Relaxed structures from a DFT study of the fcc Al(111) / about 10 Å of melt-quenched TiN / fcc Al(111) junction

They can include metastable forms and reference structures, such as a clean host or a free molecule. Learned potentials proposed many of the starting structures, and made any amorphous part.

The stack (Al120N38Ti38), relaxed in r2SCAN under constraints:
196
Lattice="9.7849 0 0 -4.8924 8.4739 0 0 0 44" pbc="T T F"
Al 3.262 0 6.5
Al 8.154 0 6.5
Al 0.815 1.412 6.5
Al 5.708 1.412 6.5
Al -1.631 2.825 6.5
Al 3.262 2.825 6.5
Al 0.815 4.237 6.5
Al 5.708 4.237 6.5
Al -1.631 5.649 6.5
Al 3.262 5.649 6.5
Al -4.077 7.062 6.5
Al 0.815 7.062 6.5
Al 1.631 0 8.806
Al 6.523 0 8.806
Al -0.815 1.412 8.806
Al 4.077 1.412 8.806
Al 1.631 2.825 8.806
Al 6.523 2.825 8.806
Al -0.815 4.237 8.806
Al 4.077 4.237 8.806
Al -3.262 5.649 8.806
Al 1.631 5.649 8.806
Al -0.815 7.062 8.806
Al 4.077 7.062 8.806
Al 4.91 0.02 11.112
Al 2.481 1.421 11.121
Al 7.326 1.419 11.104
Al 0.012 2.809 11.112
Al 2.475 4.218 11.125
Al 7.33 4.244 11.114
Al 0.004 5.634 11.108
Al 2.456 7.037 11.106
Al -2.457 7.068 11.104
Al 4.897 8.464 11.121
Al 4.91 2.824 11.169
Al 4.905 5.655 11.157
Al 8.111 0.01 13.353
Al 0.899 1.386 13.409
Al 8.115 2.836 13.35
Al 0.853 4.165 13.388
Al -1.654 5.688 13.41
Al 0.819 7.068 13.39
Al -1.584 8.46 13.435
Al 3.317 2.828 13.543
Al 5.704 4.291 13.519
Al 3.264 5.632 13.457
Al -4.084 7.115 13.532
Al 5.752 1.421 13.559
Al 8.951 1.389 15.516
Al -0.856 4.13 15.564
Al 1.636 5.536 15.641
Al 3.792 7.138 15.671
Al 4.11 1.377 15.831
Al 1.709 2.768 15.844
Al 6.585 2.959 15.93
Al 4.066 4.344 15.949
Al 6.317 5.797 15.881
N 0.028 5.404 16.533
Al 1.275 0.108 16.732
Al 6.722 0.348 16.852
N 2.513 1.462 16.927
N 4.896 0.102 16.962
N 2.448 4.219 17.012
N -2.586 7.009 16.974
N 4.622 5.963 17.052
Al -0.764 6.913 17.077
Ti -0.875 1.759 18.257
Ti 1.139 5.113 18.355
Ti 3.593 7.465 18.362
N 0.404 0.159 18.457
Ti 3.691 0.683 18.564
N 0.096 3.43 18.715
Ti -3.738 6.584 18.687
N 7.204 0.637 18.785
Ti 2.009 2.669 18.762
N 6.164 4.539 18.796
Ti -1.573 4.594 18.772
Ti 4.016 4.633 18.784
Ti 6.094 2.538 18.911
N 4.097 2.574 18.866
N -0.376 6.398 18.918
N 2.532 6.067 19.489
Ti 1.104 7.658 19.649
Ti 1.069 0.426 20.339
N 4.221 0.245 20.388
Ti -1.58 6.826 20.475
N -1.521 4.661 20.665
N -3.654 6.83 20.712
N 1.952 2.439 20.843
Ti 7.706 1.09 20.863
N 6.176 2.515 20.86
Ti -0.095 3.046 20.856
Ti 6.141 4.643 20.854
Ti 3.996 6.699 20.947
Ti 4.065 2.356 20.962
N 4.134 4.571 20.997
Ti 2.132 4.624 21.094
N 1.831 7.852 21.453
Ti -0.047 8.326 22.272
N 8.324 2.064 22.511
N 0.666 4.1 22.548
Ti -1.279 4.966 22.544
N -1.362 6.912 22.523
Ti -3.399 6.796 22.775
N 4.318 1.7 22.88
Ti 6.408 2.694 22.892
N 6.393 4.738 22.903
Ti 2.104 2.442 22.977
Ti 4.164 4.854 23.119
N 4.397 6.891 23.061
Ti -0.276 0.506 23.199
Ti 2.461 7.393 23.232
Ti -0.532 3.028 24.003
Ti 1.313 5.166 24.166
N 0.705 7.629 24.207
N 2.861 3.902 24.355
N 0.888 1.65 24.474
N -0.893 4.911 24.626
Ti -1.112 6.884 24.551
N 8.199 0.061 24.8
Ti 4.702 1.109 24.801
N 5.761 2.849 24.878
Ti 6.738 4.742 24.947
N -3.11 6.833 24.878
Ti 4.687 6.756 25.236
Ti 2.094 0.255 25.427
Ti 1.678 3.019 25.786
Ti 4.291 3.726 25.772
Ti 1.85 7.76 25.845
Ti 7.241 2.036 25.881
Ti -0.26 0.926 26.058
N 3.335 1.853 26.062
Al -0.751 4.986 26.563
N 5.348 5.243 26.708
N 1.073 4.785 26.794
N -2.019 3.672 26.958
N 0.612 2.156 27.423
Al -0.946 7.627 27.506
Al -3.533 6.539 27.868
Al 3.838 2.118 27.951
Al 6.198 3.743 28.015
Al 6.216 0.756 28.096
Al 1.377 6.252 28.064
Al 3.684 7.789 28.149
Al -1.124 2.433 28.221
Al 3.863 5.062 28.158
Al 1.448 0.677 28.291
Al 1.418 3.62 28.345
Al -0.292 6.456 30.229
Al 4.613 0.768 30.338
Al -2.7 5.065 30.296
Al 7.05 2.233 30.407
Al 4.647 3.637 30.421
Al 4.661 6.453 30.39
Al 2.162 7.876 30.448
Al -0.294 0.782 30.475
Al 2.266 2.185 30.476
Al -0.275 3.665 30.484
Al 2.197 5.072 30.459
Al -2.683 7.814 30.47
Al 7.886 0.817 32.743
Al 5.45 2.197 32.736
Al -1.907 3.628 32.739
Al 5.464 5.042 32.709
Al 0.564 5.067 32.742
Al -1.877 6.43 32.746
Al 3.02 6.459 32.748
Al -4.337 7.856 32.743
Al 0.534 7.853 32.714
Al 3.013 0.788 32.77
Al 0.557 2.222 32.761
Al 3.009 3.633 32.767
Al 1.384 0.815 35.065
Al 6.277 0.815 35.065
Al -1.062 2.227 35.065
Al 3.83 2.227 35.065
Al 1.384 3.64 35.065
Al 6.277 3.64 35.065
Al -1.062 5.052 35.065
Al 3.83 5.052 35.065
Al -3.508 6.464 35.065
Al 1.384 6.464 35.065
Al -1.062 7.877 35.065
Al 3.83 7.877 35.065
Al -0.247 0.815 37.371
Al 4.646 0.815 37.371
Al 2.2 2.227 37.371
Al 7.092 2.227 37.371
Al -0.247 3.64 37.371
Al 4.646 3.64 37.371
Al -2.693 5.052 37.371
Al 2.2 5.052 37.371
Al -0.247 6.464 37.371
Al 4.646 6.464 37.371
Al -2.693 7.877 37.371
Al 2.2 7.877 37.371

The stack (Al120N38Ti38), relaxed in r2SCAN under constraints:
196
Lattice="9.7849 0 0 -4.8924 8.4739 0 0 0 44" pbc="T T F"
Al 3.262 0 6.5
Al 8.154 0 6.5
Al 0.815 1.412 6.5
Al 5.708 1.412 6.5
Al -1.631 2.825 6.5
Al 3.262 2.825 6.5
Al 0.815 4.237 6.5
Al 5.708 4.237 6.5
Al -1.631 5.649 6.5
Al 3.262 5.649 6.5
Al -4.077 7.062 6.5
Al 0.815 7.062 6.5
Al 1.631 0 8.806
Al 6.523 0 8.806
Al -0.815 1.412 8.806
Al 4.077 1.412 8.806
Al 1.631 2.825 8.806
Al 6.523 2.825 8.806
Al -0.815 4.237 8.806
Al 4.077 4.237 8.806
Al -3.262 5.649 8.806
Al 1.631 5.649 8.806
Al -0.815 7.062 8.806
Al 4.077 7.062 8.806
Al 0.011 0.012 11.116
Al 4.872 0.022 11.128
Al 7.343 1.405 11.113
Al 0.029 2.822 11.121
Al 4.896 2.827 11.104
Al 2.461 4.217 11.097
Al -2.41 4.259 11.121
Al 0.008 5.645 11.112
Al 4.899 5.674 11.105
Al -2.423 7.075 11.137
Al 2.46 7.066 11.126
Al 2.457 1.398 11.17
Al 5.739 4.269 13.338
Al 5.694 1.428 13.423
Al 8.172 2.78 13.381
Al 0.874 4.218 13.414
Al 3.277 5.599 13.405
Al 0.791 7.085 13.361
Al 0.812 1.42 13.542
Al 3.302 2.811 13.481
Al -1.585 5.654 13.491
Al -4.064 7.093 13.453
Al 3.302 8.462 13.463
Al -1.661 8.458 13.7
Al 6.547 0.001 15.561
Al 6.616 3.008 15.628
Al -0.674 4.126 15.606
Al -3.148 5.847 15.675
Al 1.397 5.8 15.702
Al 4.046 6.863 15.682
Al 1.829 2.87 15.82
Al 4.361 4.199 15.785
Al 4.125 1.462 15.889
Al 8.758 1.423 15.993
Al -0.827 7.232 16.108
Al 1.26 0.186 16.313
N -1.682 3.155 16.893
N 1.083 4.25 16.939
N 3.413 2.979 17.032
N 7.36 0.537 17.175
N -2.01 6.166 17.232
N 4.293 0.253 17.43
Ti 2.917 5.312 17.819
Ti -0.314 5.204 18.113
Ti 4.127 8.127 18.129
N -3.711 8.193 18.193
Ti 6.494 4.982 18.382
Ti 1.144 7.854 18.356
Ti 7.414 2.012 18.501
Ti 4.343 1.979 18.574
Ti 1.613 3.186 18.649
Ti -1.935 7.619 18.709
N 5.907 3.247 19.067
N 2.906 6.881 19.157
N 8.965 1.184 19.468
N 2.714 1.62 19.538
N 3 4.314 19.538
N -0.171 6.695 19.515
N 0.069 4.044 19.729
N 6.046 0.764 19.77
N -3.161 5.964 20.033
Ti 1.106 0.67 20.121
Ti 4.497 5.591 20.236
Ti 1.56 5.624 20.366
Ti -1.329 5.288 20.673
Ti 2.928 8.302 20.722
Ti -0.61 2.57 20.936
Ti 6 2.395 20.991
Ti 2.982 3.125 21.122
Ti -0.077 8.066 21.052
N 4.646 7.486 21.388
N 7.636 3.716 21.604
N 4.631 4.128 21.784
Ti -3.213 7.033 21.792
N 1.106 1.84 21.875
N 1.651 7.181 21.875
N 4.413 1.42 21.956
N 7.811 1.211 22.154
N 1.88 4.59 22.163
N -1.225 6.473 22.285
Ti 3.494 5.962 22.566
Ti 6.309 4.717 22.665
Ti 2.681 0.912 22.779
Ti 9.559 0.377 23.021
Ti 0.632 5.906 23.109
Ti 7.798 2.724 23.416
Ti 4.549 2.843 23.482
Ti 1.209 3.156 23.504
Ti 1.796 8.472 23.536
N -3.339 8.014 23.753
Ti -1.729 6.759 24.194
N 3.643 7.617 24.194
N 2.833 2.047 24.43
N 0.066 7.713 24.353
N 6.268 1.802 24.468
N -0.279 2.032 24.537
N -2.461 4.753 24.457
N 4.361 4.69 24.693
Ti 5.456 6.534 24.808
N 1.254 4.83 24.928
Ti 2.98 6.201 25.34
Ti 1.384 0.897 25.369
Ti -0.683 4.161 25.376
Ti 4.595 0.954 25.486
Ti 6.068 3.561 25.589
Ti 7.974 1.269 25.715
Ti 2.911 3.579 25.684
Ti 0.557 6.594 25.903
N -3.91 7.422 26.609
N -1.171 5.864 26.748
N -1.667 3.071 26.876
N 5.778 1.728 27.034
Al -2.06 7.566 27.088
Al 5.024 5.923 27.653
Al 0.048 0.227 27.774
Al -2.325 4.656 27.834
Al 2.501 7.452 27.821
Al 2.479 1.741 27.904
Al 0.095 2.986 27.918
Al 4.741 3.137 27.94
Al 5.022 0.265 28.089
Al 2.413 4.727 28.066
Al 7.312 1.844 28.185
Al 0.004 5.905 28.357
Al -3.206 5.994 30.125
Al 4.154 7.353 30.126
Al 1.686 0.295 30.17
Al 6.603 0.285 30.333
Al -0.732 1.698 30.286
Al 4.097 1.723 30.288
Al 1.681 3.13 30.306
Al 6.532 3.187 30.322
Al -0.811 4.473 30.35
Al 4.137 4.581 30.259
Al 1.728 5.974 30.411
Al -0.813 7.401 30.364
Al 3.291 0.321 32.634
Al 8.22 0.292 32.61
Al 0.874 1.706 32.592
Al 5.747 1.729 32.618
Al -1.588 3.11 32.63
Al 3.314 3.145 32.614
Al 0.857 4.532 32.639
Al 5.748 4.569 32.61
Al -1.601 5.941 32.6
Al 3.335 5.967 32.627
Al -4.024 7.372 32.565
Al 0.857 7.384 32.643
Al 0.046 0.31 34.938
Al 4.938 0.31 34.938
Al 2.492 1.723 34.938
Al 7.385 1.723 34.938
Al 0.046 3.135 34.938
Al 4.938 3.135 34.938
Al -2.4 4.547 34.938
Al 2.492 4.547 34.938
Al 0.046 5.96 34.938
Al 4.938 5.96 34.938
Al -2.4 7.372 34.938
Al 2.492 7.372 34.938
Al 1.677 0.31 37.244
Al 6.569 0.31 37.244
Al -0.769 1.723 37.244
Al 4.123 1.723 37.244
Al 1.677 3.135 37.244
Al 6.569 3.135 37.244
Al -0.769 4.547 37.244
Al 4.123 4.547 37.244
Al -3.216 5.96 37.244
Al 1.677 5.96 37.244
Al -0.769 7.372 37.244
Al 4.123 7.372 37.244

The stack (Al120N38Ti38), relaxed in r2SCAN under constraints:
196
Lattice="9.7849 0 0 -4.8924 8.4739 0 0 0 44" pbc="T T F"
Al 3.262 0 6.5
Al 8.154 0 6.5
Al 0.815 1.412 6.5
Al 5.708 1.412 6.5
Al -1.631 2.825 6.5
Al 3.262 2.825 6.5
Al 0.815 4.237 6.5
Al 5.708 4.237 6.5
Al -1.631 5.649 6.5
Al 3.262 5.649 6.5
Al -4.077 7.062 6.5
Al 0.815 7.062 6.5
Al 1.631 0 8.806
Al 6.523 0 8.806
Al -0.815 1.412 8.806
Al 4.077 1.412 8.806
Al 1.631 2.825 8.806
Al 6.523 2.825 8.806
Al -0.815 4.237 8.806
Al 4.077 4.237 8.806
Al -3.262 5.649 8.806
Al 1.631 5.649 8.806
Al -0.815 7.062 8.806
Al 4.077 7.062 8.806
Al 7.324 1.405 11.099
Al 0.014 2.828 11.107
Al 2.458 4.232 11.134
Al -2.445 4.266 11.069
Al 0.011 5.671 11.13
Al 4.901 5.659 11.118
Al 2.437 7.049 11.125
Al -2.459 7.107 11.095
Al -4.884 8.464 11.134
Al 4.901 0.013 11.175
Al 2.476 1.439 11.162
Al 4.886 2.837 11.15
Al 8.12 2.861 13.296
Al 0.85 1.42 13.393
Al 0.845 4.231 13.413
Al -1.673 5.759 13.365
Al 3.225 8.428 13.399
Al 3.263 0.031 13.524
Al 5.71 1.485 13.498
Al 5.745 4.28 13.454
Al 3.291 5.646 13.455
Al 0.771 7.086 13.548
Al 3.282 2.891 13.607
Al 5.662 7.048 13.565
Al 8.881 1.516 15.459
Al -0.913 4.368 15.451
Al 1.718 5.457 15.693
Al 6.512 0.225 15.759
Al -3.296 8.372 15.779
Al 3.966 1.487 15.869
Al 1.455 2.693 15.866
Al 4.842 4.159 16.008
Al 3.999 7.18 16.014
Al -0.413 6.946 16.402
N 5.001 0.283 16.918
Al 7.17 2.898 16.977
Al -2.872 5.745 17.01
N 1.886 4.072 17.073
N 3.943 7.457 17.912
Ti -0.228 1.103 18.042
Ti 0.126 4.743 18.109
Ti 3.142 5.358 18.052
Ti -1.896 8.277 18.123
N -2.18 4.346 18.25
N -0.818 6.604 18.341
Ti 2.243 2.534 18.565
Ti 5.509 1.255 18.71
Ti 5.558 4.207 19.012
Ti 5.473 7.127 19.141
N 1.243 0.541 19.242
N 1.667 5.923 19.179
N 3.693 1.309 19.329
N 0.344 3.027 19.277
N 3.557 4.013 19.422
Ti 2.773 7.616 19.494
Ti -1.699 2.974 19.571
Ti -2.119 5.828 19.696
N 1.094 8.447 20.01
N 6.051 2.613 20.198
Ti 0.228 6.775 20.243
Ti 1.697 4.304 20.457
N 5.867 5.536 20.583
Ti 2.684 0.244 20.784
Ti 0.243 1.662 20.895
Ti 4.07 2.622 20.895
Ti 4.029 5.739 21.287
N -1.496 6.92 21.294
Ti 7.057 0.988 21.353
N 3.147 7.568 21.459
N -1.463 2.717 21.579
Ti 6.572 3.757 21.8
N 0.889 5.631 21.798
N 3.088 4.054 21.946
N 1.069 0.1 22.045
Ti -3.275 6.624 22.237
N 3.712 1.218 22.251
Ti -0.8 5.885 22.913
Ti 1.675 7.108 22.994
N 4.791 6.11 23.125
Ti 4.271 8.155 23.087
Ti 1.444 4.257 23.211
Ti 2.054 1.489 23.275
N 7.313 0.672 23.43
Ti 5.268 1.184 23.493
Ti -1.172 2.476 23.515
N 5.698 3.223 23.473
Ti 4.005 4.356 23.764
N -0.005 7.393 24.025
N -2.451 6.04 24.092
N -0.189 4.345 24.221
N 2.344 5.771 24.218
N 2.407 3.09 24.548
N 2.333 0.539 24.872
Ti 5.631 6.309 24.954
N 4.207 7.83 25.144
Ti -1.612 7.434 25.263
Ti 7.393 0.684 25.414
Ti -1.689 4.662 25.439
N 5.418 1.256 25.516
N 8.006 2.6 25.484
Ti 5.895 3.226 25.503
Ti 0.693 5.91 25.459
N 4.525 4.752 25.746
Ti 3.418 1.937 25.842
Ti 0.735 3.237 25.783
Ti 3.202 6.247 25.875
Ti 0.71 0.422 25.975
N -0.86 6.158 26.75
N -3.375 7.308 26.874
N 1.882 7.599 26.888
N 1.653 4.837 26.998
Al 0.209 8.436 26.954
N 6.75 4.371 27.101
Al 7.883 2.906 27.505
Al 4.914 4.651 27.684
Al -2.414 6.014 27.888
Al 0.004 4.882 28.009
Al 2.625 0.371 28.086
Al 2.456 3.371 28.071
Al 7.504 0.41 28.269
Al 0.287 1.779 28.28
Al 2.367 6.191 28.306
Al 4.979 7.384 28.262
Al 4.871 2.071 28.434
Al -1.522 4.676 30.307
Al -1.526 7.471 30.315
Al 3.412 4.639 30.399
Al 5.837 6.035 30.396
Al 0.943 0.405 30.519
Al 5.794 0.424 30.468
Al 8.281 1.904 30.461
Al 0.959 3.28 30.457
Al 5.856 3.298 30.531
Al 0.883 6.092 30.469
Al 3.353 7.513 30.524
Al 3.313 1.824 30.558
Al -0.717 6.085 32.75
Al 4.18 0.423 32.786
Al 9.089 0.446 32.793
Al 6.635 1.848 32.799
Al 1.729 1.865 32.818
Al -0.695 3.285 32.784
Al 4.191 3.273 32.794
Al 1.755 4.689 32.76
Al 6.658 4.689 32.805
Al 4.206 6.088 32.788
Al -3.13 7.488 32.752
Al 1.732 7.505 32.798
Al 2.571 0.456 35.108
Al 7.463 0.456 35.108
Al 0.124 1.868 35.108
Al 5.017 1.868 35.108
Al 2.571 3.28 35.108
Al 7.463 3.28 35.108
Al 0.124 4.693 35.108
Al 5.017 4.693 35.108
Al -2.322 6.105 35.108
Al 2.571 6.105 35.108
Al 0.124 7.517 35.108
Al 5.017 7.517 35.108
Al 0.94 0.456 37.415
Al 5.832 0.456 37.415
Al 3.386 1.868 37.415
Al 8.278 1.868 37.415
Al 0.94 3.28 37.415
Al 5.832 3.28 37.415
Al -1.506 4.693 37.415
Al 3.386 4.693 37.415
Al 0.94 6.105 37.415
Al 5.832 6.105 37.415
Al -1.506 7.517 37.415
Al 3.386 7.517 37.415

One of the parted halves (Al84N38Ti38), relaxed in r2SCAN with the first 24 atoms held:
160
Lattice="9.7849 0 0 -4.8924 8.4739 0 0 0 44" pbc="T T F"
Al 3.262 0 6.5
Al 8.154 0 6.5
Al 0.815 1.412 6.5
Al 5.708 1.412 6.5
Al -1.631 2.825 6.5
Al 3.262 2.825 6.5
Al 0.815 4.237 6.5
Al 5.708 4.237 6.5
Al -1.631 5.649 6.5
Al 3.262 5.649 6.5
Al -4.077 7.062 6.5
Al 0.815 7.062 6.5
Al 1.631 0 8.806
Al 6.523 0 8.806
Al -0.815 1.412 8.806
Al 4.077 1.412 8.806
Al 1.631 2.825 8.806
Al 6.523 2.825 8.806
Al -0.815 4.237 8.806
Al 4.077 4.237 8.806
Al -3.262 5.649 8.806
Al 1.631 5.649 8.806
Al -0.815 7.062 8.806
Al 4.077 7.062 8.806
Al 4.915 0.014 11.115
Al 2.487 1.415 11.123
Al 7.331 1.412 11.107
Al 0.017 2.804 11.114
Al 2.481 4.213 11.128
Al 7.336 4.238 11.118
Al 0.009 5.628 11.111
Al 2.461 7.032 11.11
Al -2.452 7.061 11.107
Al -4.883 8.458 11.124
Al 4.915 2.819 11.171
Al 4.911 5.649 11.16
Al 0.908 1.377 13.411
Al 8.125 2.822 13.358
Al 0.863 4.155 13.391
Al -1.643 5.677 13.418
Al 0.828 7.056 13.396
Al -1.576 8.449 13.44
Al 3.228 8.473 13.364
Al 5.714 4.28 13.523
Al 3.275 5.622 13.464
Al -4.073 7.104 13.542
Al 5.759 1.409 13.556
Al 3.327 2.817 13.551
Al 8.975 1.372 15.528
Al -0.84 4.114 15.567
Al 1.656 5.51 15.65
Al 3.812 7.117 15.685
Al 4.133 1.35 15.837
Al 1.731 2.742 15.855
Al 6.602 2.935 15.931
Al 6.34 5.776 15.889
Al 4.088 4.324 15.958
N 0.05 5.376 16.545
Al 1.301 0.082 16.746
Al 6.748 0.324 16.867
N 2.539 1.436 16.937
N 4.922 0.076 16.969
N 2.472 4.193 17.02
N -2.56 6.982 16.984
N 4.647 5.938 17.063
Al -0.738 6.886 17.089
Ti -0.845 1.729 18.272
Ti 1.168 5.084 18.365
Ti 3.621 7.437 18.375
N 0.432 0.129 18.471
Ti 3.723 0.658 18.576
N 0.126 3.401 18.729
Ti -3.709 6.556 18.699
N 7.231 0.609 18.798
Ti 2.038 2.64 18.772
N 6.195 4.512 18.808
Ti -1.541 4.565 18.785
Ti 4.046 4.605 18.795
N 4.127 2.547 18.877
Ti 6.124 2.511 18.925
N -0.346 6.371 18.929
N 2.562 6.037 19.501
Ti 1.134 7.628 19.665
N 4.251 0.216 20.398
Ti 1.1 0.397 20.351
Ti -1.55 6.799 20.487
N -1.489 4.633 20.678
N -3.625 6.801 20.725
Ti 7.737 1.06 20.875
N 1.982 2.409 20.856
N 6.207 2.487 20.871
Ti -0.065 3.013 20.871
Ti 6.172 4.616 20.865
Ti 4.094 2.329 20.974
N 4.164 4.54 21.011
Ti 4.026 6.668 20.961
Ti 2.16 4.591 21.107
N 1.864 7.825 21.466
Ti -0.015 8.297 22.284
N 8.354 2.032 22.527
N -1.33 6.884 22.534
N 0.697 4.064 22.561
Ti -1.242 4.939 22.554
Ti -3.367 6.768 22.789
N 4.344 1.675 22.888
Ti 6.442 2.666 22.902
N 6.427 4.71 22.912
Ti 2.133 2.411 22.997
Ti 4.195 4.821 23.132
N 4.427 6.861 23.078
Ti -0.247 0.476 23.218
Ti 2.489 7.359 23.246
Ti -0.498 2.997 24.021
Ti 1.343 5.127 24.177
N 0.73 7.626 24.212
N 2.886 3.87 24.375
N 0.921 1.619 24.498
N -0.857 4.882 24.635
Ti -1.083 6.857 24.565
N 8.228 0.029 24.819
Ti 4.727 1.086 24.803
N 5.802 2.81 24.885
Ti 6.773 4.712 24.948
N -3.082 6.799 24.894
Ti 4.713 6.724 25.248
Ti 2.115 0.214 25.459
Ti 1.707 2.992 25.823
Ti 4.33 3.702 25.775
Ti 1.873 7.722 25.846
Ti 7.282 2.014 25.902
Ti -0.23 0.892 26.081
N 3.366 1.815 26.072
Al -0.722 4.954 26.571
N 5.381 5.203 26.737
N 1.085 4.724 26.848
N -1.981 3.643 26.972
N 0.649 2.092 27.443
Al -0.908 7.602 27.502
Al 3.869 2.12 27.931
Al -3.519 6.517 27.879
Al 6.217 3.706 27.997
Al 6.264 0.726 28.092
Al 1.4 6.216 28.069
Al 3.86 5.008 28.152
Al 3.675 7.749 28.182
Al -1.091 2.412 28.261
Al 1.475 0.635 28.351
Al 1.393 3.563 28.418
Al -0.357 6.408 30.108
Al 4.563 0.69 30.199
Al -2.751 5.03 30.242
Al 4.666 3.582 30.433
Al 4.624 6.408 30.393
Al 7.054 2.194 30.452
Al -2.765 7.804 30.54
Al 2.114 7.851 30.489
Al -0.319 0.745 30.569
Al 2.244 2.139 30.621
Al -0.297 3.604 30.604
Al 2.151 5.025 30.56

One of the parted halves (Al36), relaxed in r2SCAN with the first 24 atoms held:
36
Lattice="9.7849 0 0 -4.8924 8.4739 0 0 0 44" pbc="T T F"
Al 1.384 0.815 35.065
Al 6.277 0.815 35.065
Al -1.062 2.227 35.065
Al 3.83 2.227 35.065
Al 1.384 3.64 35.065
Al 6.277 3.64 35.065
Al -1.062 5.052 35.065
Al 3.83 5.052 35.065
Al -3.508 6.464 35.065
Al 1.384 6.464 35.065
Al -1.062 7.877 35.065
Al 3.83 7.877 35.065
Al -0.247 0.815 37.371
Al 4.646 0.815 37.371
Al 2.2 2.227 37.371
Al 7.092 2.227 37.371
Al -0.247 3.64 37.371
Al 4.646 3.64 37.371
Al -2.693 5.052 37.371
Al 2.2 5.052 37.371
Al -0.247 6.464 37.371
Al 4.646 6.464 37.371
Al -2.693 7.877 37.371
Al 2.2 7.877 37.371
Al 3.019 0.815 32.769
Al 7.911 0.815 32.769
Al 0.573 2.227 32.769
Al 5.465 2.226 32.769
Al -1.873 3.639 32.769
Al 3.019 3.639 32.768
Al 0.573 5.052 32.769
Al 5.465 5.052 32.769
Al -1.874 6.464 32.769
Al 3.019 6.464 32.768
Al -4.319 7.877 32.769
Al 0.573 7.876 32.769

One of the parted halves (Al72N38Ti38), relaxed in r2SCAN with the first 24 atoms held:
148
Lattice="9.7849 0 0 -4.8924 8.4739 0 0 0 44" pbc="T T F"
Al 0.046 0.31 34.938
Al 4.938 0.31 34.938
Al 2.492 1.723 34.938
Al 7.385 1.723 34.938
Al 0.046 3.135 34.938
Al 4.938 3.135 34.938
Al -2.4 4.547 34.938
Al 2.492 4.547 34.938
Al 0.046 5.96 34.938
Al 4.938 5.96 34.938
Al -2.4 7.372 34.938
Al 2.492 7.372 34.938
Al 1.677 0.31 37.244
Al 6.569 0.31 37.244
Al -0.769 1.723 37.244
Al 4.123 1.723 37.244
Al 1.677 3.135 37.244
Al 6.569 3.135 37.244
Al -0.769 4.547 37.244
Al 4.123 4.547 37.244
Al -3.216 5.96 37.244
Al 1.677 5.96 37.244
Al -0.769 7.372 37.244
Al 4.123 7.372 37.244
Al -0.788 5.282 14.587
Al 6.935 3.77 15.348
Al 6.676 0.422 15.398
Al -3.114 6.527 15.432
Al 1.194 3.387 15.455
Al 4.01 7.037 15.61
Al 1.338 6.227 15.728
Al 4.518 4.439 15.852
Al 3.423 1.874 16.046
Al -0.806 7.73 16.045
Al -1.197 2.103 16.205
Al 1.041 0.614 16.334
N 1.248 4.637 16.908
N -2.012 6.529 17.077
N 7.234 0.933 17.154
N 3.648 3.393 17.198
N -1.935 3.651 17.157
N 4.119 0.618 17.432
Ti 2.964 5.589 17.764
Ti -0.368 5.435 17.898
Ti 6.653 5.074 17.975
Ti 3.948 8.439 18.053
N 1.038 0.078 18.163
Ti 1.005 8.202 18.258
Ti 4.249 2.211 18.638
Ti 7.25 2.308 18.596
Ti 1.626 3.521 18.555
Ti -2.137 7.749 18.644
N 2.701 7.233 19.007
N 5.81 3.608 19.237
N 8.84 1.482 19.448
N -0.258 6.936 19.373
N 2.571 1.989 19.535
N 0.037 4.302 19.605
N 2.993 4.649 19.55
N 5.898 1.04 19.734
N -3.16 6.234 19.706
Ti 0.964 0.93 20.063
Ti 4.919 5.161 20.097
Ti 1.489 5.906 20.217
Ti -1.425 5.531 20.518
Ti 7.75 0.085 20.642
Ti -0.668 2.87 20.912
Ti -0.158 8.261 20.991
Ti 5.954 2.588 21.073
Ti 2.843 3.393 21.123
N 4.587 7.821 21.276
N -2.184 3.979 21.605
Ti -3.348 7.221 21.644
N 1.03 2.093 21.849
N 1.581 7.404 21.76
N 4.566 4.249 21.853
N 4.346 1.562 21.969
N 7.712 1.454 22.103
N 1.809 4.837 22.097
N -1.316 6.688 22.154
Ti 3.4 6.245 22.405
Ti 2.589 1.117 22.731
Ti 6.25 4.913 22.707
Ti -0.298 0.608 22.967
Ti 0.564 6.128 23.011
Ti 7.759 2.932 23.404
Ti 6.611 0.197 23.461
Ti 4.499 2.97 23.499
Ti 1.165 3.386 23.519
N -3.426 8.221 23.672
Ti -1.813 6.958 24.05
N 3.547 7.809 24.099
N 0.007 7.875 24.271
N 6.217 1.976 24.448
N 2.77 2.218 24.415
N -2.446 4.923 24.449
N -0.33 2.228 24.498
Ti 5.338 6.782 24.709
N 4.382 4.874 24.867
N 1.148 5.034 24.904
Ti 2.844 6.291 25.113
Ti 1.322 1.111 25.335
Ti -0.734 4.327 25.393
Ti 4.548 1.083 25.5
Ti 6.038 3.721 25.587
Ti 7.928 1.381 25.662
Ti 2.926 3.689 25.753
Ti 0.425 6.773 25.861
N -3.946 7.386 26.578
N -1.651 3.149 26.883
N -1.153 5.907 26.88
N 5.819 1.776 27.013
Al -2.092 7.622 26.991
Al 5.011 5.91 27.643
Al 0.026 0.236 27.704
Al 2.481 7.433 27.719
Al 0.142 2.976 27.83
Al 2.512 1.734 27.88
Al 4.766 3.154 27.939
Al -2.296 4.692 27.896
Al 5.027 0.311 28.072
Al 7.348 1.866 28.163
Al 2.428 4.701 28.163
Al 0.08 5.961 28.367
Al 1.699 0.285 30.137
Al 4.152 7.353 30.07
Al -3.204 5.994 30.17
Al 6.62 0.293 30.312
Al -0.711 1.7 30.254
Al 4.114 1.73 30.285
Al 1.688 3.105 30.307
Al 6.557 3.187 30.321
Al -0.775 4.487 30.35
Al 4.156 4.576 30.298
Al 1.746 5.983 30.443
Al -0.794 7.412 30.376
Al 3.295 0.327 32.632
Al 8.226 0.298 32.596
Al 0.877 1.703 32.59
Al 5.756 1.732 32.612
Al -1.577 3.112 32.624
Al 3.32 3.142 32.614
Al 0.864 4.533 32.641
Al 5.763 4.566 32.618
Al -1.59 5.945 32.603
Al 3.35 5.974 32.639
Al -4.022 7.38 32.561
Al 0.867 7.392 32.648
